Relaxed structures from a DFT study of a vacancy of S in free-standing monolayer MoS2 (2H) under 2% biaxial compression

They can include metastable forms and reference structures, such as a clean host or a free molecule. Learned potentials proposed many of the starting structures, and made any amorphous part.

A slab (Mo36S71, charge -2, net moment 2 μB), relaxed in rev-vdW-DF2:
107
Lattice="18.6397 0 0 -9.3199 16.1425 0 0 0 19" pbc="T T F"
S 0.001 1.793 7.811
S 3.127 1.799 7.89
S 15.514 1.8 7.891
S -1.569 4.499 7.89
S 1.568 4.497 7.891
S -7.762 15.226 7.891
S 7.762 15.225 7.89
S 6.22 1.796 7.975
S 9.32 1.796 7.999
S 12.42 1.796 7.975
S 4.667 4.488 7.973
S 7.769 4.485 8.005
S 10.871 4.486 8.005
S 13.972 4.489 7.972
S -3.112 7.179 7.975
S 0 7.19 7.953
S 3.111 7.178 7.975
S 6.215 7.176 8.005
S 9.32 7.174 8.015
S 12.424 7.176 8.005
S -4.663 9.864 8
S -1.556 9.872 7.984
S 1.555 9.872 7.984
S 4.662 9.863 7.999
S 7.767 9.862 8.005
S 10.873 9.862 8.005
S -6.212 12.549 7.976
S -3.102 12.55 7.984
S 3.102 12.55 7.984
S 6.212 12.549 7.975
S 9.32 12.547 7.972
S 0 12.555 7.989
S -4.646 15.238 7.953
S -1.546 15.244 7.984
S 1.546 15.244 7.984
S 4.647 15.238 7.953
Mo -0.002 0.041 9.416
Mo -1.516 2.671 9.416
Mo 1.518 2.667 9.416
Mo 3.087 0.013 9.495
Mo 15.555 0.011 9.494
Mo 4.639 2.683 9.54
Mo 14.002 2.683 9.54
Mo -3.09 5.366 9.54
Mo -0.001 5.357 9.495
Mo 3.089 5.365 9.54
Mo -7.771 13.475 9.54
Mo 7.771 13.474 9.54
Mo 7.759 2.686 9.586
Mo 10.881 2.686 9.585
Mo 6.205 5.376 9.585
Mo 9.32 5.377 9.6
Mo 12.435 5.376 9.585
Mo -4.653 8.067 9.586
Mo -1.55 8.069 9.56
Mo 1.549 8.069 9.56
Mo 4.652 8.067 9.585
Mo 7.763 8.073 9.6
Mo 10.876 8.073 9.6
Mo -6.213 10.771 9.586
Mo -3.104 10.763 9.581
Mo 0 10.76 9.576
Mo 3.104 10.763 9.581
Mo 6.213 10.77 9.585
Mo 9.32 10.772 9.585
Mo -4.659 13.456 9.56
Mo -1.555 13.453 9.576
Mo 1.555 13.453 9.575
Mo 4.66 13.456 9.56
Mo -3.11 16.14 9.56
Mo 0 16.14 9.58
Mo 3.11 16.14 9.56
S 2.995 1.792 11.085
S 15.647 1.792 11.083
S -1.496 4.388 11.084
S 1.495 4.386 11.083
S 4.623 4.463 11.143
S 14.017 4.462 11.143
S 0 7.126 11.121
S 9.32 12.599 11.143
S -7.822 15.344 11.082
S -4.701 15.27 11.121
S 4.702 15.269 11.121
S 7.821 15.344 11.084
S 6.175 1.787 11.154
S 9.32 1.789 11.172
S 12.466 1.787 11.153
S 7.754 4.476 11.18
S 10.886 4.476 11.179
S -3.082 7.144 11.153
S 3.082 7.144 11.153
S 6.199 7.167 11.179
S 9.32 7.174 11.189
S 12.44 7.168 11.18
S -4.656 9.867 11.172
S -1.55 9.853 11.164
S 1.55 9.853 11.163
S 4.656 9.867 11.172
S 7.766 9.88 11.179
S 10.874 9.88 11.18
S -6.228 12.592 11.153
S -3.115 12.564 11.163
S 0 12.555 11.164
S 3.115 12.564 11.163
S 6.227 12.592 11.153
S -1.565 15.248 11.163
S 1.565 15.248 11.163
